Relaxed structures: Pmmn Cu3Al(021) on Fm-3m SrF2(111)

2 cells of Cu3Al(021) on 6 of SrF2(111), with [100] along [10-1]; the film is strained by +2.6% and −2.2% in the plane and −0.6% along its normal. The learned potential PET-MAD placed the film on the substrate, for up to three pairs of terminations. DFT then relaxed up to 6 Å on each side of the interface, with the rest of the substrate held and the rest of the film rigid, and the same atoms of each slab alone.

The interface (24 Al, 72 Cu, 72 F and 36 Sr atoms), relaxed in r2SCAN+rVV10:
204
Lattice="4.0827 0 0 0 21.2145 0 0 0 46.08" pbc="T T F"
F 0.004 0.002 7.053
F 2.046 3.538 7.053
F 0.004 7.074 7.053
F 2.046 10.609 7.053
F 0.004 14.145 7.053
F 2.046 17.681 7.053
Sr 2.043 1.178 7.869
Sr 0.002 4.714 7.869
Sr 2.043 8.249 7.869
Sr 0.002 11.785 7.869
Sr 2.043 15.321 7.869
Sr 0.002 18.857 7.869
F 0.004 2.357 8.707
F 2.045 5.893 8.707
F 0.004 9.428 8.707
F 2.045 12.964 8.707
F 0.004 16.5 8.707
F 2.045 20.036 8.707
F 2.043 1.18 10.345
F 0.001 4.716 10.345
F 2.043 8.252 10.345
F 0.001 11.787 10.345
F 2.043 15.323 10.345
F 0.001 18.859 10.345
Sr 4.081 2.357 11.185
Sr 2.039 5.893 11.185
Sr 4.081 9.429 11.185
Sr 2.039 12.965 11.185
Sr 4.081 16.5 11.185
Sr 2.039 20.036 11.185
F 0 0 12.021
F 2.041 3.536 12.021
F 0 7.071 12.021
F 2.041 10.607 12.021
F 0 14.143 12.021
F 2.041 17.679 12.021
F 0 2.357 13.688
F 2.041 5.893 13.688
F 0 9.429 13.688
F 2.041 12.964 13.688
F 0 16.5 13.688
F 2.041 20.036 13.688
Sr 0 0 14.522
Sr 2.041 3.536 14.522
Sr 0 7.071 14.522
Sr 2.041 10.607 14.522
Sr 0 14.143 14.522
Sr 2.041 17.679 14.522
F 2.041 1.179 15.355
F 0 4.714 15.355
F 2.041 8.25 15.355
F 0 11.786 15.355
F 2.041 15.322 15.355
F 0 18.857 15.355
F 0 0 17.022
F 2.041 3.536 17.022
F 0 7.071 17.022
F 2.041 10.607 17.022
F 0 14.143 17.022
F 2.041 17.679 17.022
Sr 2.041 1.179 17.855
Sr 0 4.714 17.855
Sr 2.041 8.25 17.855
Sr 0 11.786 17.855
Sr 2.041 15.322 17.855
Sr 0 18.857 17.855
F 0 2.357 18.689
F 2.041 5.893 18.689
F 0 9.429 18.689
F 2.041 12.964 18.689
F 0 16.5 18.689
F 2.041 20.036 18.689
F 2.041 1.179 20.355
F 0 4.714 20.355
F 2.041 8.25 20.355
F 0 11.786 20.355
F 2.041 15.322 20.355
F 0 18.857 20.355
Sr 0.016 2.349 21.184
Sr 2.034 5.902 21.174
Sr 4.051 9.433 21.183
Sr 2.028 12.954 21.185
Sr 0.008 16.509 21.171
Sr 2.074 20.039 21.177
F 2.071 3.524 22.016
F 4.068 7.102 22.02
F 1.988 10.592 22.017
F 4.06 14.13 22.01
F 2.057 17.711 22.016
F 0.054 21.198 22.01
F 1.996 5.877 23.605
F 0.046 16.49 23.598
F 0.115 2.259 23.667
F 3.944 9.575 23.688
F 1.947 12.867 23.673
F 2.185 20.182 23.681
Sr 2.022 3.612 24.472
Sr 4.019 7.053 24.494
Sr 1.869 10.547 24.51
Sr 0.025 14.222 24.462
Sr 2.105 17.656 24.491
Sr 0.177 21.145 24.491
F 1.958 8.23 25.023
F 0.082 18.835 25.023
F 4.045 4.689 25.128
F 2.081 15.302 25.1
F 2.589 1.401 25.642
F 3.629 11.984 25.619
Al 3.017 1.561 27.419
Al 3.254 12.158 27.409
Cu 3.142 4.251 27.644
Cu 3.162 6.862 27.723
Cu 3.203 9.512 27.723
Cu 3.142 14.847 27.666
Cu 3.121 17.466 27.71
Cu 3.076 20.121 27.722
Al 1.133 8.213 28.126
Al 1.066 18.819 28.136
Cu 1.001 0.245 28.204
Cu 1.048 2.891 28.206
Cu 1.116 5.545 28.227
Cu 1.19 10.851 28.203
Cu 1.145 13.483 28.201
Cu 1.084 16.151 28.222
Cu 3.084 0.287 29.744
Cu 3.111 2.881 29.744
Cu 3.192 10.893 29.744
Cu 3.166 13.483 29.749
Al 3.145 5.524 29.787
Cu 3.154 8.223 29.824
Al 3.136 16.141 29.788
Cu 3.126 18.829 29.819
Al 1.064 1.575 30.438
Cu 1.088 4.2 30.442
Cu 1.107 6.906 30.427
Cu 1.121 9.527 30.415
Al 1.131 12.18 30.439
Cu 1.11 14.807 30.435
Cu 1.091 17.515 30.43
Cu 1.075 20.135 30.416
Cu 3.128 1.593 31.958
Cu 3.136 4.214 31.957
Cu 3.142 6.883 31.976
Al 3.146 9.55 31.962
Cu 3.151 12.199 31.96
Cu 3.144 14.822 31.956
Cu 3.139 17.492 31.976
Al 3.133 20.157 31.962
Cu 1.097 0.246 32.645
Al 1.098 5.56 32.642
Cu 1.099 8.194 32.639
Cu 1.097 10.853 32.645
Al 1.098 16.168 32.642
Cu 1.099 18.801 32.639
Cu 1.099 2.898 32.651
Cu 1.099 13.505 32.651
Cu 3.139 0.28 34.179
Al 3.14 2.915 34.177
Cu 3.14 5.579 34.169
Cu 3.141 8.229 34.173
Cu 3.139 10.887 34.179
Al 3.14 13.522 34.177
Cu 3.14 16.186 34.169
Cu 3.141 18.836 34.173
Cu 1.099 1.583 34.828
Cu 1.098 4.245 34.824
Cu 1.1 6.893 34.82
Al 1.098 9.556 34.819
Cu 1.099 12.19 34.828
Cu 1.098 14.852 34.824
Cu 1.1 17.5 34.82
Al 1.098 20.163 34.819
Cu 3.139 4.247 36.344
Cu 3.139 14.854 36.344
Cu 3.14 1.56 36.365
Al 3.139 6.881 36.356
Cu 3.139 9.555 36.358
Cu 3.14 12.167 36.365
Al 3.139 17.488 36.356
Cu 3.139 20.162 36.358
Cu 1.098 0.258 36.984
Al 1.097 2.917 37.003
Cu 1.098 5.563 36.971
Cu 1.097 8.214 36.977
Cu 1.098 10.865 36.984
Al 1.097 13.524 37.003
Cu 1.098 16.17 36.971
Cu 1.097 18.822 36.977
Cu 3.138 2.916 38.549
Cu 3.138 13.523 38.549
Cu 3.138 5.556 38.568
Cu 3.138 8.212 38.567
Cu 3.138 16.164 38.568
Cu 3.138 18.819 38.567
Al 3.137 0.246 38.655
Al 3.137 10.853 38.655
Cu 1.095 1.602 39.117
Cu 1.096 4.245 39.105
Cu 1.096 9.52 39.084
Cu 1.095 12.21 39.117
Cu 1.096 14.853 39.105
Cu 1.096 20.127 39.084
Al 1.095 6.888 39.159
Al 1.095 17.495 39.159

The strained slab of Pmmn Cu3Al(021) alone (24 Al and 72 Cu atoms), relaxed in r2SCAN+rVV10:
96
Lattice="4.0827 0 0 0 21.2145 0 0 0 25.6" pbc="T T F"
Al 3.145 1.599 7.024
Cu 3.145 6.862 7.037
Al 3.145 12.207 7.024
Cu 3.145 17.469 7.037
Cu 3.145 4.245 7.068
Cu 3.145 9.55 7.082
Cu 3.145 14.852 7.067
Cu 3.145 20.157 7.082
Al 1.104 8.22 7.502
Al 1.104 18.828 7.502
Cu 1.104 0.256 7.598
Cu 1.104 2.925 7.616
Cu 1.104 5.559 7.622
Cu 1.104 10.863 7.599
Cu 1.104 13.533 7.616
Cu 1.104 16.166 7.622
Cu 3.146 0.259 9.186
Cu 3.146 2.914 9.215
Al 3.146 5.564 9.163
Cu 3.146 8.224 9.178
Cu 3.146 10.867 9.187
Cu 3.146 13.522 9.215
Al 3.146 16.171 9.163
Cu 3.146 18.831 9.178
Al 1.105 1.583 9.819
Cu 1.105 4.231 9.843
Cu 1.105 6.922 9.822
Cu 1.105 9.521 9.81
Al 1.105 12.19 9.819
Cu 1.105 14.838 9.843
Cu 1.105 17.529 9.822
Cu 1.105 20.128 9.81
Cu 3.147 1.591 11.369
Cu 3.147 4.239 11.365
Cu 3.147 6.892 11.365
Al 3.147 9.532 11.362
Cu 3.147 12.198 11.369
Cu 3.147 14.846 11.366
Cu 3.147 17.499 11.365
Al 3.147 20.139 11.362
Cu 1.105 0.251 12.035
Cu 1.106 2.903 12.04
Al 1.105 5.565 12.032
Cu 1.106 8.198 12.029
Cu 1.105 10.858 12.035
Cu 1.106 13.51 12.04
Al 1.105 16.172 12.032
Cu 1.106 18.806 12.029
Cu 3.146 0.284 13.568
Al 3.147 2.919 13.566
Cu 3.147 5.583 13.559
Cu 3.148 8.233 13.562
Cu 3.146 10.891 13.568
Al 3.147 13.527 13.566
Cu 3.147 16.191 13.559
Cu 3.148 18.841 13.562
Cu 1.106 1.588 14.217
Cu 1.105 4.249 14.213
Cu 1.107 6.897 14.21
Al 1.105 9.56 14.208
Cu 1.106 12.195 14.217
Cu 1.105 14.857 14.213
Cu 1.107 17.505 14.21
Al 1.105 20.167 14.208
Cu 3.146 4.252 15.733
Al 3.146 6.886 15.745
Cu 3.146 9.559 15.748
Cu 3.146 14.859 15.733
Al 3.146 17.493 15.745
Cu 3.146 20.166 15.748
Cu 3.147 1.564 15.755
Cu 3.147 12.172 15.755
Cu 1.105 0.262 16.374
Al 1.105 2.921 16.393
Cu 1.105 5.567 16.36
Cu 1.104 8.219 16.367
Cu 1.105 10.87 16.374
Al 1.105 13.529 16.393
Cu 1.105 16.175 16.36
Cu 1.104 18.826 16.367
Cu 3.145 2.92 17.938
Cu 3.145 13.528 17.938
Al 3.144 0.25 18.045
Cu 3.144 5.561 17.957
Cu 3.145 8.216 17.956
Al 3.144 10.858 18.045
Cu 3.144 16.168 17.957
Cu 3.145 18.824 17.956
Cu 1.103 1.607 18.507
Cu 1.103 4.25 18.494
Al 1.102 6.892 18.549
Cu 1.103 9.525 18.474
Cu 1.103 12.214 18.507
Cu 1.103 14.857 18.494
Al 1.102 17.499 18.549
Cu 1.103 20.132 18.474
